Relaxed point defects in RuMg2Br6 (R-3)

Each is one defect in a periodic cell, named by the atoms that it adds and removes. Nearby atoms may have rearranged, and its site needn't be the most stable one. Unless it was free, the lattice is the bulk crystal's, which may come from another functional.

Br in place of one Ru atom (Br37Mg12Ru5, charge -1), relaxed in r2SCAN+rVV10:
54
Lattice="3.2605 9.4123 -6.1731 9.7816 1.8825 6.1731 9.7816 -1.8825 -6.1731" pbc="T T T"
Br 7.632 5.512 -7.584
Br 14.075 5.546 -7.627
Br 17.304 7.549 -7.564
Br 10.846 7.57 -7.614
Br 10.942 3.774 -7.54
Mg 16.268 5.602 -6.153
Mg 6.449 7.543 -6.185
Mg 13.049 7.506 -6.167
Ru 9.831 9.397 -6.156
Ru 6.52 3.748 -6.119
Ru 13.055 3.749 -6.124
Mg 9.782 5.648 -6.102
Ru 16.274 9.381 -6.13
Mg 9.744 1.858 -6.042
Mg 19.58 7.405 -5.994
Br 12.021 1.931 -4.667
Br 15.154 3.723 -4.67
Br 18.466 5.483 -4.662
Br 5.479 5.57 -4.679
Br 12.021 5.569 -4.659
Br 15.242 7.541 -4.701
Br 21.727 7.524 -4.69
Br 8.747 7.607 -4.702
Br 5.437 9.393 -4.705
Br 11.919 9.402 -4.683
Br 8.65 0.065 -4.585
Br 5.41 1.981 -4.637
Br 8.601 3.79 -4.631
Br 18.338 9.365 -4.634
Br 1.622 2.213 -1.749
Br 14.302 9.157 -1.654
Br 16.862 -0.18 -1.607
Br 4.503 -0.021 -1.451
Br 10.951 -0.021 -1.462
Br 7.594 1.801 -1.46
Br 10.823 3.828 -1.492
Br 7.668 5.658 -1.489
Br 10.809 7.455 -1.492
Br 14.051 1.815 -1.375
Br 17.339 3.799 -1.385
Br 4.365 3.862 -1.416
Br 14.236 5.586 -1.438
Mg 9.8 1.861 -0.013
Mg 6.56 3.761 -0.014
Mg 13.025 3.786 0.019
Ru 9.769 5.646 -0.044
Mg 13.067 7.649 -0.039
Mg 3.342 1.773 0.151
Mg 16.301 1.877 0.169
Br 8.749 3.847 1.41
Br 11.87 5.694 1.379
Br 5.553 1.819 1.47
Br 11.974 1.811 1.485
Br 9.385 2.673 4.532

Br in place of one Ru atom (Br37Mg12Ru5, charge -3), relaxed in r2SCAN+rVV10:
54
Lattice="3.2605 9.4123 -6.1731 9.7816 1.8825 6.1731 9.7816 -1.8825 -6.1731" pbc="T T T"
Br 10.846 7.642 -7.677
Br 7.545 5.592 -7.594
Br 14.109 5.57 -7.634
Br 10.94 3.972 -7.548
Br 17.476 7.579 -7.411
Mg 9.728 1.909 -6.206
Mg 16.334 5.594 -6.164
Mg 9.731 5.74 -6.164
Mg 13.042 7.518 -6.201
Mg 5.995 7.778 -6.179
Ru 13.054 3.794 -6.148
Mg 19.693 7.588 -6.069
Ru 16.314 9.386 -6.099
Br 5.408 5.615 -4.763
Br 15.275 7.503 -4.766
Br 11.972 1.963 -4.723
Br 15.149 3.74 -4.694
Br 8.57 3.853 -4.709
Br 18.503 5.473 -4.673
Br 12.028 5.617 -4.679
Br 8.863 7.609 -4.726
Br 11.883 9.415 -4.747
Br 8.621 0.237 -4.571
Br 21.655 7.3 -4.552
Br 18.366 9.434 -4.59
Br 6.13 9.355 -4.019
Br 14.111 8.725 -1.984
Br 17.223 0.019 -1.503
Br 7.563 1.848 -1.511
Br 10.796 3.792 -1.514
Br 4.324 3.896 -1.453
Br 17.282 3.859 -1.455
Br 14.195 5.442 -1.482
Br 7.648 5.635 -1.495
Br 10.738 7.436 -1.496
Br 4.357 0.032 -1.363
Br 10.983 -0.003 -1.444
Br 14.073 1.772 -1.395
Br 0.794 -0.022 -0.207
Mg 12.98 7.556 -0.097
Ru 6.534 0.035 -0.025
Mg 9.749 1.871 -0.027
Mg 6.465 3.732 -0.034
Mg 13.031 3.697 0.006
Ru 9.747 5.613 -0.049
Ru 16.252 5.657 0.004
Mg 2.707 1.599 0.088
Mg 16.394 1.842 0.066
Br 11.879 5.62 1.312
Br 5.545 1.865 1.427
Br 8.71 3.808 1.42
Br 11.939 1.806 1.489
Br 15.198 3.849 1.491
Br 10.942 4.474 4.285

Br in place of one Ru atom (Br37Mg12Ru5, charge -2, atomic moments summing to 0.8 μB), relaxed in r2SCAN+rVV10:
54
Lattice="3.2605 9.4123 -6.1731 9.7816 1.8825 6.1731 9.7816 -1.8825 -6.1731" pbc="T T T"
Br 7.607 5.51 -7.612
Br 14.048 5.525 -7.586
Br 10.846 7.503 -7.584
Br 17.3 7.484 -7.621
Br 10.919 3.611 -7.474
Br 10.057 -0.566 -6.662
Mg 16.286 5.603 -6.154
Mg 6.469 7.529 -6.18
Mg 19.597 7.557 -6.202
Ru 16.246 9.341 -6.227
Ru 13.058 3.72 -6.078
Mg 9.779 5.567 -6.131
Mg 13.025 7.484 -6.134
Ru 9.832 9.349 -6.121
Mg 9.598 1.78 -5.853
Br 12.012 1.863 -4.68
Br 5.418 5.579 -4.738
Br 18.514 5.55 -4.732
Br 8.786 7.515 -4.705
Br 15.234 7.547 -4.716
Br 21.682 7.552 -4.723
Br 18.282 9.348 -4.71
Br 8.511 3.805 -4.604
Br 15.153 3.762 -4.607
Br 11.98 5.532 -4.634
Br 11.923 9.378 -4.646
Br 5.676 9.281 -4.519
Br 8.258 0.152 -4.26
Br 17.057 -0.023 -1.626
Br 10.765 7.464 -1.57
Br 14.257 9.375 -1.646
Br 10.882 -0.065 -1.5
Br 14.005 1.786 -1.479
Br 10.768 3.807 -1.52
Br 14.228 5.656 -1.532
Br 4.555 -0.098 -1.438
Br 7.559 1.821 -1.358
Br 17.307 3.795 -1.378
Br 7.634 5.605 -1.439
Br 4.465 3.905 -1.343
Mg 3.1 1.711 -0.058
Mg 13.01 3.79 -0.103
Ru 9.769 5.662 -0.071
Mg 13.038 7.76 -0.139
Mg 9.774 1.84 0.006
Mg 16.283 1.784 0.038
Ru 16.249 5.634 0.017
Mg 6.547 3.736 0.15
Br 11.915 5.79 1.21
Br 11.991 1.741 1.347
Br 5.461 1.754 1.449
Br 15.086 3.871 1.445
Br 8.804 3.855 1.49
Br 11.828 3.943 3.743

Mg in place of one Br atom (Br35Mg13Ru6, charge +1), loosely relaxed in r2SCAN+rVV10:
54
Lattice="3.2605 9.4123 -6.1731 9.7816 1.8825 6.1731 9.7816 -1.8825 -6.1731" pbc="T T T"
Br 12.099 5.716 -10.826
Mg 14.524 7.565 -9.833
Br 10.943 3.774 -7.663
Br 14.138 5.614 -7.711
Br 17.349 7.572 -7.719
Br 7.571 5.562 -7.633
Br 10.821 7.599 -7.631
Mg 9.8 1.897 -6.196
Ru 6.539 3.753 -6.16
Ru 13.037 3.758 -6.22
Mg 9.747 5.641 -6.169
Mg 16.382 5.627 -6.16
Mg 6.46 7.534 -6.182
Mg 19.654 7.538 -6.174
Ru 16.326 9.375 -6.242
Mg 13.001 7.505 -6.126
Ru 3.577 9.409 -5.975
Br 15.13 3.773 -4.754
Br 15.259 7.581 -4.769
Br 8.846 -0.074 -4.655
Br 12.027 1.974 -4.735
Br 8.63 3.748 -4.699
Br 5.505 5.571 -4.678
Br 11.993 5.561 -4.724
Br 18.577 5.601 -4.718
Br 8.682 7.633 -4.705
Br 11.888 9.43 -4.743
Br 18.386 9.376 -4.739
Br 11.004 -0.069 -1.586
Br 1.079 1.795 -1.456
Br 7.577 1.797 -1.466
Br 14.131 1.779 -1.503
Br 4.301 3.832 -1.499
Br 10.832 3.814 -1.477
Br 7.711 5.645 -1.478
Br 14.239 5.633 -1.468
Br 10.877 7.453 -1.453
Br 4.404 -0.014 -1.43
Br 17.586 -0.008 -1.368
Br 17.359 3.82 -1.446
Br 14.12 9.47 -1.435
Ru 6.503 0.005 0.002
Mg 3.201 1.851 -0.033
Mg 16.337 1.852 0
Mg 9.733 1.982 0.044
Mg 13.077 3.738 -0.027
Mg 6.496 3.758 -0.03
Ru 9.802 5.645 -0.005
Mg 13.086 7.484 0.02
Br 11.992 1.759 1.396
Br 5.417 1.79 1.457
Br 15.283 3.798 1.464
Br 8.697 3.88 1.486
Br 11.89 5.6 1.461

Mg in place of one Br atom (Br35Mg13Ru6, charge -1, atomic moments summing to 1.9 μB), loosely relaxed in r2SCAN+rVV10:
54
Lattice="3.2605 9.4123 -6.1731 9.7816 1.8825 6.1731 9.7816 -1.8825 -6.1731" pbc="T T T"
Br 12.027 5.646 -10.83
Mg 15.138 7.553 -9.69
Br 14.105 5.602 -7.678
Br 17.25 7.571 -7.725
Br 10.936 3.776 -7.635
Br 7.545 5.593 -7.614
Br 10.84 7.585 -7.637
Mg 9.807 1.787 -6.222
Ru 13.024 3.754 -6.182
Mg 9.711 5.631 -6.186
Mg 19.747 7.592 -6.187
Ru 9.789 9.405 -6.182
Ru 16.292 9.396 -6.209
Mg 16.318 5.607 -6.147
Mg 12.983 7.505 -6.122
Mg 6.323 7.77 -6.084
Ru 4.18 9.408 -5.719
Br 18.545 5.626 -4.77
Br 18.385 9.371 -4.758
Br 8.746 -0.024 -4.686
Br 12.004 1.956 -4.743
Br 8.622 3.736 -4.724
Br 15.121 3.757 -4.715
Br 5.5 5.539 -4.721
Br 11.97 5.567 -4.706
Br 8.72 7.617 -4.717
Br 15.243 7.578 -4.75
Br 11.886 9.421 -4.704
Br 17.326 -0.009 -1.572
Br 14.088 9.39 -1.579
Br 4.513 -0.014 -1.531
Br 10.934 -0.018 -1.489
Br 7.595 1.808 -1.456
Br 14.054 1.81 -1.478
Br 4.275 3.817 -1.458
Br 10.814 3.812 -1.462
Br 17.353 3.831 -1.491
Br 7.672 5.645 -1.475
Br 14.217 5.627 -1.472
Br 10.832 7.446 -1.481
Mg 16.395 1.827 -0.04
Mg 6.445 3.732 -0.034
Mg 13.071 3.77 -0.006
Ru 16.314 5.627 -0.01
Ru 9.778 5.652 -0.02
Mg 13.094 7.593 -0.015
Mg 3.065 1.609 0.067
Mg 9.739 1.956 0.074
Br 5.438 1.783 1.433
Br 12.002 1.786 1.441
Br 15.278 3.791 1.44
Br 11.88 5.642 1.422
Br 8.676 3.883 1.468
Br 10.844 3.753 4.573

Mg in place of one Br atom (Br35Mg13Ru6, charge -3), loosely relaxed in r2SCAN+rVV10:
54
Lattice="3.2605 9.4123 -6.1731 9.7816 1.8825 6.1731 9.7816 -1.8825 -6.1731" pbc="T T T"
Br 12.019 5.699 -10.87
Mg 15.241 7.514 -9.681
Br 17.264 7.526 -7.755
Br 14.105 5.632 -7.718
Br 10.86 7.55 -7.668
Br 10.912 3.738 -7.643
Br 7.542 5.594 -7.636
Mg 9.828 1.722 -6.206
Ru 13.018 3.763 -6.168
Mg 9.723 5.613 -6.216
Mg 16.288 5.622 -6.181
Mg 12.996 7.511 -6.153
Mg 19.722 7.595 -6.207
Ru 9.818 9.399 -6.206
Mg 6.348 7.816 -6.077
Ru 4.331 9.394 -5.669
Br 18.517 5.641 -4.775
Br 18.407 9.368 -4.752
Br 8.704 -0.075 -4.731
Br 11.988 1.886 -4.714
Br 8.633 3.715 -4.74
Br 15.138 3.773 -4.713
Br 5.513 5.555 -4.747
Br 11.957 5.582 -4.712
Br 8.748 7.587 -4.735
Br 15.226 7.573 -4.743
Br 11.903 9.4 -4.688
Br 4.548 -0.008 -1.585
Br 17.26 -0.008 -1.611
Br 14.018 9.456 -1.551
Br 10.875 0.026 -1.458
Br 7.619 1.84 -1.459
Br 14.033 1.852 -1.46
Br 10.816 3.821 -1.45
Br 17.361 3.799 -1.51
Br 7.627 5.642 -1.499
Br 14.201 5.638 -1.466
Br 10.852 7.463 -1.489
Br 4.272 3.799 -1.443
Mg 16.365 1.818 -0.052
Ru 13.012 0.013 -0.006
Mg 6.443 3.743 -0.033
Mg 13.045 3.785 0.029
Ru 16.313 5.619 -0.021
Ru 9.764 5.665 -0.017
Mg 13.092 7.635 -0.007
Mg 3.095 1.565 0.124
Mg 9.756 1.941 0.096
Br 5.456 1.796 1.435
Br 15.272 3.798 1.442
Br 11.911 5.68 1.448
Br 11.957 1.892 1.516
Br 8.654 3.863 1.475
Br 10.821 3.641 4.635

Mg in place of one Br atom (Br35Mg13Ru6, charge -2, atomic moments summing to 1 μB), relaxed in r2SCAN+rVV10:
54
Lattice="3.2605 9.4123 -6.1731 9.7816 1.8825 6.1731 9.7816 -1.8825 -6.1731" pbc="T T T"
Br 12.031 5.632 -10.806
Mg 15.189 7.507 -9.663
Br 14.152 5.697 -7.783
Br 17.294 7.539 -7.773
Br 10.849 7.578 -7.653
Br 10.913 3.751 -7.635
Br 7.543 5.602 -7.602
Mg 9.835 1.77 -6.187
Ru 13.028 3.756 -6.175
Mg 9.748 5.608 -6.204
Mg 16.274 5.623 -6.179
Mg 13.011 7.49 -6.151
Mg 19.744 7.61 -6.177
Ru 9.814 9.405 -6.193
Mg 6.336 7.789 -6.092
Ru 4.21 9.385 -5.725
Br 18.514 5.639 -4.792
Br 8.726 7.602 -4.753
Br 18.4 9.373 -4.752
Br 8.721 -0.033 -4.67
Br 8.621 3.743 -4.728
Br 15.15 3.766 -4.712
Br 5.499 5.544 -4.722
Br 11.97 5.587 -4.708
Br 15.243 7.577 -4.738
Br 11.9 9.41 -4.702
Br 11.943 1.857 -4.643
Br 17.304 -0.01 -1.597
Br 14.1 9.366 -1.597
Br 4.524 -0.01 -1.536
Br 10.883 0.005 -1.498
Br 7.599 1.825 -1.456
Br 14.074 1.822 -1.457
Br 10.806 3.832 -1.465
Br 17.353 3.826 -1.489
Br 7.669 5.64 -1.481
Br 14.202 5.625 -1.463
Br 10.825 7.451 -1.478
Br 4.267 3.779 -1.444
Ru 13.008 -0.005 -0.03
Mg 16.393 1.819 -0.037
Mg 6.422 3.746 -0.032
Mg 13.051 3.76 0.008
Ru 16.307 5.623 -0.007
Ru 9.762 5.661 -0.022
Mg 13.094 7.609 -0.012
Mg 3.06 1.624 0.1
Mg 9.762 1.939 0.069
Br 5.447 1.776 1.432
Br 15.262 3.794 1.439
Br 11.868 5.659 1.416
Br 11.961 1.863 1.494
Br 8.674 3.879 1.459
Br 10.85 3.759 4.58

Ru in place of one Br atom (Br35Mg12Ru7, charge +1), loosely relaxed in r2SCAN+rVV10:
54
Lattice="3.2605 9.4123 -6.1731 9.7816 1.8825 6.1731 9.7816 -1.8825 -6.1731" pbc="T T T"
Ru 13.364 7.568 -11.832
Br 11.983 5.755 -10.756
Ru 14.755 7.707 -10.33
Br 14.108 5.49 -7.751
Br 17.334 7.504 -7.84
Br 10.787 7.579 -7.671
Br 10.931 3.746 -7.633
Br 7.51 5.664 -7.475
Ru 16.281 9.332 -6.423
Mg 13.045 7.423 -6.316
Mg 19.559 7.569 -6.302
Ru 13.042 3.741 -6.195
Mg 16.323 5.581 -6.239
Ru 9.837 9.404 -6.151
Mg 9.754 1.951 -6.128
Ru 6.516 3.763 -6.12
Mg 9.756 5.643 -6.149
Mg 6.54 7.692 -5.705
Br 15.265 7.574 -4.885
Br 12.034 9.398 -4.869
Br 12.027 5.588 -4.755
Br 18.555 5.63 -4.785
Br 18.299 9.389 -4.85
Br 11.971 2.03 -4.679
Br 15.141 3.761 -4.739
Br 8.663 -0.041 -4.633
Br 8.596 3.76 -4.646
Br 5.478 5.508 -4.577
Br 8.889 7.619 -4.587
Br 11.088 -0.254 -1.911
Br 17.394 -0.009 -1.558
Br 14.081 1.804 -1.617
Br 7.577 1.792 -1.49
Br 10.827 3.842 -1.525
Br 17.354 3.87 -1.462
Br 7.724 5.617 -1.497
Br 14.237 5.717 -1.451
Br 4.233 3.714 -1.398
Br 10.925 7.467 -1.433
Br 4.393 -0.026 -1.274
Br 1.04 1.722 -1.232
Br 14.152 9.592 -1.146
Mg 16.256 1.843 -0.155
Mg 13.066 3.76 -0.095
Mg 9.724 2.036 -0.002
Mg 6.484 3.749 -0.032
Ru 9.804 5.651 -0.017
Mg 13.073 7.479 0.131
Mg 3.281 1.796 0.303
Br 11.994 1.727 1.259
Br 15.238 3.748 1.417
Br 5.601 1.798 1.537
Br 8.711 3.889 1.47
Br 11.867 5.579 1.484

Ru in place of one Br atom (Br35Mg12Ru7, charge -1, atomic moments summing to 3.7 μB), loosely relaxed in r2SCAN+rVV10:
54
Lattice="3.2605 9.4123 -6.1731 9.7816 1.8825 6.1731 9.7816 -1.8825 -6.1731" pbc="T T T"
Ru 13.336 7.536 -12.041
Ru 14.888 7.575 -10.458
Br 14.096 5.543 -7.711
Br 10.823 7.593 -7.684
Br 17.32 7.58 -7.733
Br 10.924 3.773 -7.621
Br 7.546 5.612 -7.581
Mg 13.035 7.501 -6.259
Mg 9.797 1.847 -6.167
Ru 6.51 3.782 -6.155
Ru 13.032 3.752 -6.189
Mg 16.303 5.622 -6.235
Mg 9.743 5.663 -6.183
Mg 19.603 7.547 -6.203
Mg 6.398 7.769 -5.987
Br 12.009 5.598 -4.751
Br 18.501 5.568 -4.771
Br 15.249 7.581 -4.8
Br 11.936 9.407 -4.779
Br 11.997 1.983 -4.694
Br 8.613 3.778 -4.71
Br 15.141 3.765 -4.746
Br 5.47 5.563 -4.669
Br 8.794 7.622 -4.693
Br 18.359 9.384 -4.745
Br 8.652 0.065 -4.609
Br 21.682 7.469 -4.608
Br 10.972 -0.023 -1.566
Br 4.467 0 -1.483
Br 7.578 1.806 -1.499
Br 14.108 1.812 -1.502
Br 1.088 1.903 -1.519
Br 10.839 3.833 -1.52
Br 17.343 3.855 -1.455
Br 7.684 5.633 -1.512
Br 14.217 5.653 -1.471
Br 10.848 7.459 -1.48
Br 14.134 9.397 -1.503
Br 17.471 0.006 -1.434
Br 4.281 3.78 -1.422
Ru 13.045 -0.018 -0.077
Mg 9.78 1.9 -0.057
Ru 9.779 5.637 -0.05
Ru 6.546 -0.005 -0.022
Mg 16.334 1.87 -0.003
Mg 6.493 3.736 -0.034
Mg 13.056 3.769 -0.044
Mg 13.072 7.574 0.02
Mg 3.151 1.675 0.142
Br 11.995 1.789 1.389
Br 8.73 3.839 1.423
Br 15.226 3.823 1.447
Br 11.862 5.62 1.418
Br 5.539 1.802 1.465

Ru in place of one Br atom (Br35Mg12Ru7, charge -3, atomic moments summing to 1.9 μB), loosely relaxed in r2SCAN+rVV10:
54
Lattice="3.2605 9.4123 -6.1731 9.7816 1.8825 6.1731 9.7816 -1.8825 -6.1731" pbc="T T T"
Ru 14.55 7.934 -10.313
Br 14.147 5.575 -7.778
Br 10.794 7.586 -7.652
Br 17.43 7.56 -7.681
Br 10.953 3.73 -7.609
Mg 16.329 5.686 -6.252
Mg 13.091 7.501 -6.315
Ru 13.064 3.8 -6.183
Mg 9.706 5.65 -6.236
Ru 16.316 9.387 -6.235
Mg 9.806 1.775 -6.104
Mg 19.618 7.601 -6.148
Ru 9.797 9.399 -6.141
Ru 3.723 9.225 -5.993
Mg 6.146 8.056 -5.489
Br 5.495 5.55 -4.751
Br 11.997 5.641 -4.773
Br 15.242 7.549 -4.803
Br 11.96 9.389 -4.782
Br 12.009 2.033 -4.663
Br 8.609 3.803 -4.725
Br 15.18 3.809 -4.732
Br 18.559 5.55 -4.748
Br 21.866 7.453 -4.693
Br 8.762 7.587 -4.685
Br 8.558 0.225 -4.509
Br 18.617 9.354 -4.539
Br 10.779 -0.084 -1.769
Br 14.122 9.282 -1.714
Br 14.169 1.8 -1.477
Br 10.835 3.805 -1.527
Br 7.68 5.616 -1.491
Br 14.228 5.573 -1.516
Br 10.844 7.437 -1.486
Br 17.373 7.373 -1.498
Br 17.497 -0.01 -1.441
Br 1.127 1.794 -1.418
Br 7.534 1.829 -1.437
Br 4.297 3.77 -1.368
Br 17.383 3.783 -1.446
Br 4.377 -0.022 -1.297
Mg 9.831 1.832 -0.087
Ru 9.789 5.623 -0.052
Mg 13.136 7.57 -0.124
Mg 6.479 3.747 0.026
Mg 13.079 3.695 -0.045
Ru 16.305 5.612 -0.021
Mg 16.341 1.791 0.085
Mg 3.104 1.659 0.4
Br 11.974 1.814 1.401
Br 8.767 3.802 1.423
Br 11.898 5.62 1.37
Br 5.566 1.809 1.542
Br 15.194 3.835 1.48

Ru in place of one Br atom (Br35Mg12Ru7, charge -2, atomic moments summing to 2.8 μB), loosely relaxed in r2SCAN+rVV10:
54
Lattice="3.2605 9.4123 -6.1731 9.7816 1.8825 6.1731 9.7816 -1.8825 -6.1731" pbc="T T T"
Ru 13.289 7.581 -12.034
Ru 14.828 7.74 -10.398
Br 14.144 5.632 -7.773
Br 10.841 7.596 -7.688
Br 17.341 7.593 -7.701
Br 10.952 3.78 -7.638
Mg 9.831 1.802 -6.216
Ru 13.052 3.793 -6.191
Mg 9.713 5.639 -6.237
Mg 16.29 5.627 -6.239
Mg 13.038 7.473 -6.237
Mg 19.629 7.538 -6.204
Ru 9.81 9.399 -6.191
Ru 16.302 9.397 -6.217
Mg 6.272 7.932 -5.725
Br 18.503 5.555 -4.777
Br 15.254 7.577 -4.761
Br 11.994 1.949 -4.722
Br 8.626 3.75 -4.746
Br 15.158 3.784 -4.728
Br 5.506 5.534 -4.722
Br 11.981 5.61 -4.743
Br 8.792 7.595 -4.718
Br 11.93 9.397 -4.744
Br 18.383 9.386 -4.739
Br 8.63 0.085 -4.611
Br 21.686 7.455 -4.616
Br 4.46 -0.015 -1.452
Br 10.954 -0.022 -1.533
Br 17.451 -0.013 -1.463
Br 7.582 1.813 -1.485
Br 14.097 1.799 -1.492
Br 10.829 3.809 -1.516
Br 17.364 3.793 -1.506
Br 7.687 5.631 -1.503
Br 14.212 5.628 -1.491
Br 10.854 7.442 -1.497
Br 17.356 7.419 -1.484
Br 14.184 9.41 -1.474
Br 4.287 3.801 -1.442
Ru 9.793 5.631 -0.053
Mg 9.771 1.888 -0.023
Mg 16.356 1.864 -0.021
Mg 6.442 3.741 -0.034
Mg 13.063 3.768 -0.043
Ru 16.314 5.615 -0.027
Mg 13.1 7.599 -0.003
Mg 3.078 1.632 0.184
Br 11.996 1.798 1.425
Br 8.721 3.832 1.412
Br 15.22 3.813 1.439
Br 11.883 5.622 1.406
Br 5.54 1.797 1.461
Br 10.892 3.781 4.579
